Relaxed structures: P4/mmm TaRu(111) on Fm-3m HoS(100)

6 cells of TaRu(111) on 7 of HoS(100), with [1-10] along [01-3]; the film is strained by +2.2% and −1.4% in the plane and −0.2% along its normal. The learned potential PET-MAD placed the film on the substrate, for up to three pairs of terminations. DFT then relaxed up to 6 Å on each side of the interface, with the rest of the substrate held and the rest of the film rigid, and the same atoms of each slab alone.

The interface (35 Ho, 42 Ru, 35 S and 42 Ta atoms), relaxed in r2SCAN+rVV10:
154
Lattice="3.8588 7.7177 0 -11.5765 3.8588 0 0 0 38.4" pbc="T T F"
S -5.789 1.932 6.836
S -1.93 1.932 6.836
S -9.648 5.791 6.836
S -5.789 5.791 6.836
S -1.93 5.791 6.836
S 1.929 5.791 6.836
S -5.789 9.649 6.836
Ho 0 0.002 7.15
Ho -7.718 3.86 7.15
Ho -3.859 3.86 7.15
Ho 0 3.86 7.15
Ho -7.718 7.719 7.15
Ho -3.859 7.719 7.15
Ho 0 7.719 7.15
Ho -5.788 1.929 9.713
Ho -1.929 1.929 9.713
Ho -9.647 5.788 9.713
Ho -5.788 5.788 9.713
Ho -1.929 5.788 9.713
Ho 1.929 5.788 9.713
Ho -5.788 9.647 9.713
S -0.001 0.001 9.784
S -7.718 3.86 9.784
S -3.86 3.86 9.784
S -0.001 3.86 9.784
S -7.718 7.719 9.784
S -3.86 7.719 9.784
S -0.001 7.719 9.784
Ho 0 0 12.502
S -5.788 1.929 12.502
S -1.929 1.929 12.502
Ho -7.718 3.859 12.502
Ho -3.859 3.859 12.502
Ho 0 3.859 12.502
S -9.647 5.788 12.502
S -5.788 5.788 12.502
S -1.929 5.788 12.502
S 1.929 5.788 12.502
Ho -7.718 7.718 12.502
Ho -3.859 7.718 12.502
Ho 0 7.718 12.502
S -5.788 9.647 12.502
Ho -5.781 1.933 15.184
Ho -1.925 1.924 15.218
S -7.721 3.867 15.229
S -3.857 3.856 15.177
Ho -5.78 5.782 15.241
Ho -5.783 9.647 15.229
S -0.002 3.859 15.264
Ho -9.646 5.796 15.258
Ho -1.952 5.765 15.264
Ho 1.923 5.774 15.266
S -7.714 7.72 15.316
S -3.863 7.718 15.27
S -0.003 7.698 15.297
S -7.713 11.567 15.293
Ho -3.902 3.704 17.844
S -1.922 9.542 17.784
S -1.949 1.858 17.88
S -5.713 9.668 17.903
Ho -0.166 3.839 18.049
Ho -7.555 3.852 17.982
S -9.613 5.797 18.016
S -5.688 5.798 17.976
S -2.084 5.802 18.018
S 1.885 5.788 18.009
Ho -11.444 3.866 18.169
Ho -7.791 7.737 18.251
Ho 0.063 7.727 18.487
Ho -3.91 7.812 18.583
Ru -1.903 9.256 20.14
Ru -1.29 1.457 20.18
Ru -8.411 5.308 20.214
Ru -3.85 5.311 20.188
Ru 0.701 5.288 20.223
Ru -6.406 9.177 20.193
Ta -6.199 6.571 20.793
Ta -1.673 6.566 20.831
Ta -3.608 2.736 20.927
Ta 0.891 2.717 20.851
Ta -8.131 2.787 20.921
Ta 2.827 6.603 20.86
Ru -10.529 4.035 21.833
Ru -1.5 4.033 21.815
Ru -6.004 4.056 21.818
Ru -8.566 7.896 21.815
Ru -4.081 7.92 21.777
Ru 0.399 7.904 21.795
Ta -3.849 5.341 22.718
Ta 0.651 5.313 22.746
Ta -1.947 9.168 22.748
Ta -1.292 1.458 22.751
Ta -8.358 5.349 22.751
Ta -6.438 9.158 22.753
Ru -8.166 2.776 23.521
Ru -3.671 2.778 23.522
Ru 0.843 2.768 23.507
Ru -6.197 6.611 23.506
Ru -1.723 6.62 23.501
Ru 2.765 6.627 23.513
Ta -10.396 3.962 24.519
Ta -5.886 3.963 24.512
Ta -1.386 3.961 24.518
Ta -8.456 7.816 24.519
Ta -3.954 7.819 24.517
Ta 0.536 7.815 24.521
Ru -0.998 1.288 25.406
Ru -8.072 5.147 25.406
Ru -3.57 5.147 25.406
Ru 0.932 5.147 25.406
Ru -6.143 9.006 25.406
Ru -1.641 9.006 25.406
Ta -3.276 2.531 26.311
Ta 1.226 2.531 26.311
Ta -5.849 6.39 26.311
Ta -1.347 6.39 26.311
Ta 3.155 6.39 26.311
Ta -3.92 10.249 26.311
Ru -10.049 3.76 27.286
Ru -5.547 3.76 27.286
Ru -1.045 3.76 27.286
Ru -8.12 7.619 27.286
Ru -3.618 7.619 27.286
Ru 0.884 7.619 27.286
Ta -0.828 1.187 28.132
Ta -7.902 5.046 28.132
Ta -3.4 5.046 28.132
Ta 1.101 5.046 28.132
Ta -5.973 8.905 28.132
Ta -1.471 8.905 28.132
Ru -3.14 2.45 28.996
Ru -10.214 6.309 28.996
Ru -5.712 6.309 28.996
Ru -1.21 6.309 28.996
Ru -8.285 10.167 28.996
Ru -3.783 10.167 28.996
Ta -9.995 3.739 30.096
Ta -5.493 3.739 30.096
Ta -0.991 3.739 30.096
Ta -8.066 7.598 30.096
Ta -3.564 7.598 30.096
Ta 0.938 7.598 30.096
Ru -0.768 1.164 30.723
Ru -7.842 5.023 30.723
Ru -3.34 5.023 30.723
Ru 1.162 5.023 30.723
Ru -5.913 8.882 30.723
Ru -1.411 8.882 30.723
Ta -3.141 2.469 31.511
Ta -10.216 6.328 31.511
Ta -5.714 6.328 31.511
Ta -1.212 6.328 31.511
Ta -8.286 10.187 31.511
Ta -3.784 10.187 31.511

The strained slab of P4/mmm TaRu(111) alone (42 Ru and 42 Ta atoms), relaxed in r2SCAN+rVV10:
84
Lattice="3.8588 7.7177 0 -11.5765 3.8588 0 0 0 25.6" pbc="T T F"
Ru -1.427 1.571 7.206
Ru -8.5 5.435 7.203
Ru -3.998 5.439 7.203
Ru 0.503 5.446 7.203
Ru -6.57 9.299 7.203
Ru -2.072 9.297 7.199
Ta -8.188 2.833 7.786
Ta -3.687 2.83 7.783
Ta 0.81 2.834 7.785
Ta -6.259 6.689 7.786
Ta -1.756 6.691 7.785
Ta 2.746 6.691 7.786
Ru -10.615 4.148 8.733
Ru -6.101 4.139 8.735
Ru -1.599 4.132 8.73
Ru -8.679 7.997 8.737
Ru -4.175 7.996 8.737
Ru 0.326 8.002 8.733
Ta -1.34 1.542 9.598
Ta -8.414 5.4 9.59
Ta -3.91 5.401 9.588
Ta 0.59 5.404 9.588
Ta -6.483 9.262 9.585
Ta -1.981 9.26 9.59
Ru -8.217 2.845 10.46
Ru -3.717 2.849 10.457
Ru 0.785 2.85 10.46
Ru -6.292 6.707 10.455
Ru -1.788 6.704 10.454
Ru 2.717 6.702 10.459
Ta -10.461 4.043 11.433
Ta -5.958 4.048 11.434
Ta -1.458 4.05 11.433
Ta -8.53 7.906 11.432
Ta -4.032 7.902 11.434
Ta 0.469 7.902 11.435
Ru -1.11 1.391 12.32
Ru -8.185 5.25 12.32
Ru -3.683 5.25 12.32
Ru 0.819 5.249 12.32
Ru -6.256 9.108 12.32
Ru -1.754 9.108 12.32
Ta -7.891 2.634 13.225
Ta -3.389 2.634 13.225
Ta 1.113 2.634 13.225
Ta -5.962 6.492 13.225
Ta -1.46 6.492 13.225
Ta 3.042 6.492 13.225
Ru -10.162 3.863 14.2
Ru -5.66 3.863 14.2
Ru -1.158 3.863 14.2
Ru -8.233 7.722 14.2
Ru -3.731 7.722 14.2
Ru 0.771 7.722 14.2
Ta -0.941 1.29 15.046
Ta -8.015 5.149 15.046
Ta -3.513 5.149 15.046
Ta 0.989 5.149 15.046
Ta -6.086 9.008 15.046
Ta -1.584 9.008 15.046
Ru -3.252 2.553 15.91
Ru 1.25 2.553 15.91
Ru -5.825 6.411 15.91
Ru -1.323 6.411 15.91
Ru 3.179 6.411 15.91
Ru -3.896 10.27 15.91
Ta -10.108 3.842 17.009
Ta -5.606 3.842 17.009
Ta -1.104 3.842 17.009
Ta -8.178 7.701 17.009
Ta -3.676 7.701 17.009
Ta 0.826 7.701 17.009
Ru -0.881 1.267 17.637
Ru -7.955 5.126 17.637
Ru -3.453 5.126 17.637
Ru 1.049 5.126 17.637
Ru -6.026 8.984 17.637
Ru -1.524 8.984 17.637
Ta -3.254 2.571 18.425
Ta 1.248 2.571 18.425
Ta -5.826 6.43 18.425
Ta -1.325 6.43 18.425
Ta 3.178 6.43 18.425
Ta -3.897 10.289 18.425

The interface (35 Ho, 42 Ru, 35 S and 42 Ta atoms), relaxed in r2SCAN+rVV10:
154
Lattice="3.8588 7.7177 0 -11.5765 3.8588 0 0 0 38.4" pbc="T T F"
S -5.789 1.932 6.742
S -1.93 1.932 6.742
S -9.648 5.791 6.742
S -5.789 5.791 6.742
S -1.93 5.791 6.742
S 1.929 5.791 6.742
S -5.789 9.649 6.742
Ho 0 0.002 7.056
Ho -7.718 3.86 7.056
Ho -3.859 3.86 7.056
Ho 0 3.86 7.056
Ho -7.718 7.719 7.056
Ho -3.859 7.719 7.056
Ho 0 7.719 7.056
Ho -5.788 1.929 9.618
Ho -1.929 1.929 9.618
Ho -9.647 5.788 9.618
Ho -5.788 5.788 9.618
Ho -1.929 5.788 9.618
Ho 1.929 5.788 9.618
Ho -5.788 9.647 9.618
S -0.001 0.001 9.69
S -7.718 3.86 9.69
S -3.86 3.86 9.69
S -0.001 3.86 9.69
S -7.718 7.719 9.69
S -3.86 7.719 9.69
S -0.001 7.719 9.69
Ho 0 0 12.408
S -5.788 1.929 12.408
S -1.929 1.929 12.408
Ho -7.718 3.859 12.408
Ho -3.859 3.859 12.408
Ho 0 3.859 12.408
S -9.647 5.788 12.408
S -5.788 5.788 12.408
S -1.929 5.788 12.408
S 1.929 5.788 12.408
Ho -7.718 7.718 12.408
Ho -3.859 7.718 12.408
Ho 0 7.718 12.408
S -5.788 9.647 12.408
Ho -1.954 1.911 15.135
S -7.714 3.873 15.144
Ho -9.664 5.8 15.148
Ho -5.798 5.79 15.146
Ho -1.918 5.801 15.124
S 0.003 7.712 15.115
Ho -1.926 9.645 15.122
S -11.566 3.863 15.171
S -3.867 3.863 15.179
S -0.012 3.857 15.156
Ho 1.949 5.793 15.158
S -7.709 7.734 15.198
S -3.859 7.724 15.178
Ho -5.76 9.672 15.176
S -1.972 5.766 17.74
S -2.019 1.931 17.782
S 1.96 5.78 17.82
S -9.663 5.857 17.793
S -5.795 5.897 17.801
S -1.93 9.637 17.762
Ho -7.65 3.951 17.916
Ho -0.026 7.655 17.858
S -5.672 9.665 17.875
Ho -11.522 3.855 17.993
Ho -0.062 3.871 17.98
Ho -3.984 3.915 18.086
Ho -3.793 7.72 18.128
Ho -7.698 7.785 18.147
Ta -2.877 1.924 20.129
Ta -1.576 5.854 20.146
Ta -10.264 5.941 20.216
Ta -6.02 5.901 20.259
Ta 2.544 6.017 20.263
Ta -4.548 9.982 20.284
Ru -5.811 3.374 21.006
Ru 0.362 7.293 20.98
Ru -6.812 11.211 20.95
Ru -1.183 3.42 21.126
Ru -8.28 7.242 21.136
Ru -3.909 7.222 21.069
Ta -1.745 8.578 21.572
Ta -3.638 4.57 21.699
Ta -6.197 8.573 21.837
Ta -8.188 4.56 21.869
Ta -1.114 0.722 21.952
Ta 0.87 4.699 21.962
Ru -1.625 6.036 22.743
Ru -3.362 2.029 22.805
Ru 1.001 2.098 22.816
Ru -5.937 5.882 22.85
Ru -3.885 9.667 22.887
Ru -8.403 9.629 22.958
Ta -5.605 3.247 23.6
Ta -10.073 3.366 23.609
Ta -8.242 6.944 23.702
Ta 0.696 7.027 23.686
Ta -3.761 7.151 23.681
Ta -1.209 3.445 23.785
Ru -3.59 4.626 24.464
Ru -1.579 8.427 24.506
Ru -0.94 0.672 24.602
Ru -6.05 8.393 24.587
Ru -7.777 4.382 24.685
Ru 1.194 4.428 24.7
Ta -3.155 1.882 25.512
Ta -10.229 5.741 25.512
Ta -5.727 5.741 25.512
Ta -1.225 5.741 25.512
Ta -8.3 9.6 25.512
Ta -3.798 9.6 25.512
Ru -5.433 3.125 26.417
Ru -0.932 3.125 26.417
Ru -8.006 6.984 26.417
Ru -3.504 6.984 26.417
Ru 0.998 6.984 26.417
Ru -6.077 10.843 26.417
Ta -0.668 0.527 27.283
Ta -7.742 4.386 27.283
Ta -3.24 4.386 27.283
Ta 1.262 4.386 27.283
Ta -5.813 8.245 27.283
Ta -1.311 8.245 27.283
Ru -2.978 1.78 28.25
Ru -10.053 5.639 28.25
Ru -5.551 5.639 28.25
Ru -1.049 5.639 28.25
Ru -8.123 9.498 28.25
Ru -3.621 9.498 28.25
Ta -5.327 3.058 29.167
Ta -0.825 3.058 29.167
Ta -7.9 6.917 29.167
Ta -3.398 6.917 29.167
Ta 1.104 6.917 29.167
Ta -5.971 10.776 29.167
Ru -0.56 0.461 29.915
Ru -7.634 4.32 29.915
Ru -3.133 4.32 29.915
Ru 1.369 4.32 29.915
Ru -5.705 8.179 29.915
Ru -1.203 8.179 29.915
Ta -2.953 1.751 30.977
Ta -10.027 5.61 30.977
Ta -5.525 5.61 30.977
Ta -1.023 5.61 30.977
Ta -8.098 9.469 30.977
Ta -3.596 9.469 30.977
Ru -5.246 3.003 31.573
Ru -0.744 3.003 31.573
Ru -7.819 6.862 31.573
Ru -3.317 6.862 31.573
Ru 1.185 6.862 31.573
Ru -5.89 10.721 31.573

The strained slab of P4/mmm TaRu(111) alone (42 Ru and 42 Ta atoms), relaxed in r2SCAN+rVV10:
84
Lattice="3.8588 7.7177 0 -11.5765 3.8588 0 0 0 25.6" pbc="T T F"
Ta -3.408 2.08 7.135
Ta -10.482 5.938 7.135
Ta -5.98 5.938 7.135
Ta -1.478 5.938 7.135
Ta -8.553 9.797 7.135
Ta -4.051 9.797 7.135
Ru -5.834 3.399 7.956
Ru -1.332 3.399 7.956
Ru -8.407 7.258 7.956
Ru -3.905 7.258 7.956
Ru 0.597 7.258 7.956
Ru -6.477 11.117 7.956
Ta -1.108 0.823 8.546
Ta -8.183 4.682 8.546
Ta -3.681 4.682 8.546
Ta 0.821 4.682 8.546
Ta -6.253 8.541 8.546
Ta -1.752 8.541 8.546
Ru -3.495 2.134 9.623
Ru 1.007 2.134 9.623
Ru -6.067 5.993 9.623
Ru -1.565 5.993 9.623
Ru 2.937 5.993 9.623
Ru -4.138 9.851 9.623
Ta -5.786 3.373 10.575
Ta -1.284 3.373 10.575
Ta -8.358 7.231 10.575
Ta -3.856 7.231 10.575
Ta 0.645 7.231 10.575
Ta -6.429 11.09 10.575
Ru -1.034 0.793 11.353
Ru -8.108 4.652 11.353
Ru -3.606 4.652 11.353
Ru 0.896 4.652 11.353
Ru -6.179 8.511 11.353
Ru -1.677 8.511 11.353
Ta -3.241 1.955 12.372
Ta -10.316 5.814 12.372
Ta -5.814 5.814 12.372
Ta -1.312 5.814 12.372
Ta -8.387 9.673 12.372
Ta -3.885 9.673 12.372
Ru -5.52 3.198 13.277
Ru -1.018 3.198 13.277
Ru -8.093 7.057 13.277
Ru -3.591 7.057 13.277
Ru 0.911 7.057 13.277
Ru -6.164 10.916 13.277
Ta -0.754 0.6 14.143
Ta -7.829 4.459 14.143
Ta -3.327 4.459 14.143
Ta 1.175 4.459 14.143
Ta -5.9 8.318 14.143
Ta -1.398 8.318 14.143
Ru -3.065 1.853 15.11
Ru -10.14 5.712 15.11
Ru -5.638 5.712 15.11
Ru -1.136 5.712 15.11
Ru -8.21 9.571 15.11
Ru -3.708 9.571 15.11
Ta -5.414 3.131 16.027
Ta -0.912 3.131 16.027
Ta -7.987 6.99 16.027
Ta -3.485 6.99 16.027
Ta 1.017 6.99 16.027
Ta -6.057 10.849 16.027
Ru -0.647 0.534 16.775
Ru -7.721 4.393 16.775
Ru -3.219 4.393 16.775
Ru 1.283 4.393 16.775
Ru -5.792 8.252 16.775
Ru -1.29 8.252 16.775
Ta -3.039 1.824 17.837
Ta -10.114 5.683 17.837
Ta -5.612 5.682 17.837
Ta -1.11 5.683 17.837
Ta -8.184 9.541 17.837
Ta -3.683 9.541 17.837
Ru -5.333 3.076 18.433
Ru -0.831 3.076 18.433
Ru -7.906 6.935 18.433
Ru -3.404 6.935 18.433
Ru 1.098 6.935 18.433
Ru -5.976 10.794 18.433
